Relaxed structures from a DFT study of the reaction OH* + EtSH → SEt* + H2O (surface group's replacement) on hydroxylated MgO(111), with 13.1 bridging OH per nm²

They can include metastable forms and reference structures, such as a clean host or a free molecule. Learned potentials proposed many of the starting structures, and made any amorphous part.

A slab (C2H28Mg36O47S), relaxed in r2SCAN+rVV10 with the first 36 atoms held:
114
Lattice="10.2758 0 0 -5.1379 8.8991 0 0 0 27.5" pbc="T T F"
H 0.854 1.482 6
H 5.992 1.482 6
H 3.423 2.966 6
H 8.561 2.966 6
H 0.854 4.449 6
H 5.992 4.449 6
H -1.714 5.932 6
H 3.423 5.932 6
H 0.854 7.415 6
H 5.992 7.415 6
H -1.714 8.898 6
H 3.424 8.898 6
O 0.855 1.48 6.954
O 5.993 1.48 6.954
O 3.424 2.963 6.954
O 8.562 2.963 6.954
O 0.855 4.446 6.954
O 5.993 4.446 6.954
O -1.714 5.929 6.954
O 3.424 5.929 6.954
O 0.855 7.412 6.954
O 5.993 7.412 6.954
O -1.714 8.896 6.954
O 3.424 8.896 6.954
Mg 2.567 1.48 8.016
Mg 7.705 1.48 8.016
Mg -0.002 2.963 8.016
Mg 5.136 2.963 8.016
Mg 2.567 4.446 8.016
Mg 7.705 4.446 8.016
Mg -0.002 5.93 8.016
Mg 5.136 5.93 8.016
Mg -2.57 7.413 8.016
Mg 2.567 7.413 8.016
Mg -0.002 8.896 8.016
Mg 5.136 8.896 8.016
O 4.281 1.48 9.232
O 9.419 1.483 9.23
O 1.714 2.97 9.241
O 6.849 2.962 9.232
O -0.86 4.446 9.232
O 4.278 4.447 9.239
O 1.712 5.929 9.239
O 6.842 5.929 9.238
O -0.86 7.412 9.23
O 4.28 7.412 9.237
O -3.426 8.898 9.228
O 1.714 8.89 9.238
Mg 8.563 0.007 10.439
Mg 5.994 1.479 10.45
Mg 0.845 4.445 10.448
Mg 5.996 4.44 10.448
Mg 3.422 5.926 10.446
Mg -4.273 7.42 10.437
Mg 0.846 7.413 10.445
Mg 0.858 1.485 10.45
Mg 3.426 2.957 10.45
Mg 8.561 2.964 10.452
Mg -1.718 5.929 10.45
Mg -1.715 8.896 10.45
O 0.005 0.009 11.632
O -0.012 5.93 11.642
O 2.568 1.483 11.652
O 7.708 1.474 11.655
O 0 2.969 11.659
O 5.141 2.961 11.65
O 7.698 4.446 11.657
O 2.581 4.472 11.698
O 5.106 5.926 11.681
O -2.58 7.414 11.654
O 2.588 7.383 11.682
O 0.002 8.89 11.65
Mg 4.329 7.468 12.799
Mg 1.716 0.001 12.901
Mg 4.282 1.472 12.878
Mg 9.414 1.482 12.893
Mg 1.703 2.96 12.896
Mg 6.85 2.963 12.897
Mg -0.87 4.443 12.892
Mg 4.299 4.414 12.865
Mg -3.423 5.936 12.886
Mg 1.651 5.931 12.853
Mg -0.864 7.416 12.894
Mg 1.707 8.897 12.885
O 3.424 0.007 13.934
O 0.848 1.48 13.936
O 5.99 1.484 13.932
O 3.425 2.969 13.904
O 8.556 2.958 13.939
O 0.846 4.45 13.923
O 5.98 4.458 13.925
O -1.717 5.928 13.933
O 0.841 7.423 13.919
O 5.991 7.415 13.915
O 3.429 8.864 13.909
H 1.144 7.261 14.816
H 5.668 7.266 14.806
H 3.454 8.677 14.848
H 0.838 1.439 14.89
H 6.011 1.413 14.883
H 3.455 2.922 14.856
H -1.701 2.95 14.892
H 0.932 4.608 14.861
H 5.941 4.551 14.874
H -1.717 5.968 14.886
H -1.694 8.838 14.885
S 3.356 6.143 15.138
H 2.578 4.115 16.209
H 4.339 4.168 16.173
C 3.442 4.775 16.344
C 3.454 5.308 17.768
H 4.317 5.957 17.928
H 2.558 5.898 17.963
H 3.497 4.489 18.492

A slab (C2H28Mg36O47S), relaxed in r2SCAN+rVV10 with the first 36 atoms held:
114
Lattice="10.2758 0 0 -5.1379 8.8991 0 0 0 27.5" pbc="T T F"
H 0.854 1.482 6
H 5.992 1.482 6
H 3.423 2.966 6
H 8.561 2.966 6
H 0.854 4.449 6
H 5.992 4.449 6
H -1.714 5.932 6
H 3.423 5.932 6
H 0.854 7.415 6
H 5.992 7.415 6
H -1.714 8.898 6
H 3.424 8.898 6
O 0.855 1.48 6.954
O 5.993 1.48 6.954
O 3.424 2.963 6.954
O 8.562 2.963 6.954
O 0.855 4.446 6.954
O 5.993 4.446 6.954
O -1.714 5.929 6.954
O 3.424 5.929 6.954
O 0.855 7.412 6.954
O 5.993 7.412 6.954
O -1.714 8.896 6.954
O 3.424 8.896 6.954
Mg 2.567 1.48 8.016
Mg 7.705 1.48 8.016
Mg -0.002 2.963 8.016
Mg 5.136 2.963 8.016
Mg 2.567 4.446 8.016
Mg 7.705 4.446 8.016
Mg -0.002 5.93 8.016
Mg 5.136 5.93 8.016
Mg -2.57 7.413 8.016
Mg 2.567 7.413 8.016
Mg -0.002 8.896 8.016
Mg 5.136 8.896 8.016
O 4.28 1.478 9.23
O 9.419 1.48 9.233
O 1.715 2.97 9.239
O 6.85 2.962 9.229
O -0.86 4.446 9.23
O 4.28 4.448 9.238
O 1.712 5.931 9.238
O 6.842 5.93 9.239
O -0.86 7.413 9.229
O 4.279 7.413 9.24
O -3.428 8.898 9.232
O 1.714 8.889 9.24
Mg 3.426 2.955 10.441
Mg 0.846 4.446 10.443
Mg 6.001 4.439 10.439
Mg -1.718 5.93 10.449
Mg 3.424 5.933 10.447
Mg -4.28 7.419 10.449
Mg 0.845 7.415 10.444
Mg 8.564 0.003 10.451
Mg 0.856 1.482 10.45
Mg 5.995 1.476 10.45
Mg 8.56 2.963 10.45
Mg -1.714 8.896 10.451
O 5.142 2.952 11.635
O -0.014 5.929 11.637
O 2.57 1.487 11.654
O 7.706 1.477 11.653
O 0.002 2.969 11.652
O 7.697 4.446 11.655
O 2.587 4.479 11.684
O 5.106 5.934 11.687
O -2.575 7.413 11.653
O 2.584 7.389 11.694
O -5.137 8.898 11.654
O 0.001 8.889 11.656
Mg 4.326 4.393 12.816
Mg 1.646 5.938 12.835
Mg 1.714 -0.001 12.891
Mg 6.838 0 12.892
Mg -0.857 1.487 12.883
Mg 4.276 1.477 12.892
Mg 1.708 2.962 12.886
Mg 6.854 2.958 12.9
Mg -0.862 4.442 12.891
Mg 6.855 5.921 12.883
Mg -0.87 7.416 12.894
Mg 4.299 7.446 12.872
O 3.415 -0.001 13.936
O 0.85 1.475 13.931
O 5.987 1.48 13.934
O 3.426 2.982 13.911
O 8.565 2.954 13.935
O 0.855 4.449 13.914
O 5.997 4.444 13.92
O -1.716 5.929 13.931
O 0.841 7.414 13.918
O 5.986 7.399 13.918
O 3.418 8.888 13.913
H 3.449 3.21 14.841
H 1.093 4.6 14.83
H 5.668 4.575 14.811
H 1.039 7.201 14.829
H 3.466 0.01 14.889
H 8.535 0.056 14.863
H 0.886 1.541 14.882
H 5.961 1.511 14.887
H -1.711 3.017 14.887
H -1.687 5.9 14.885
H 6.038 7.33 14.868
S 3.324 5.723 15.158
H 4.483 7.726 15.925
H 2.061 8.253 16.335
C 3.828 6.983 16.386
H 4.418 6.465 17.146
C 2.648 7.675 17.055
H 1.982 6.939 17.508
H 2.986 8.36 17.84
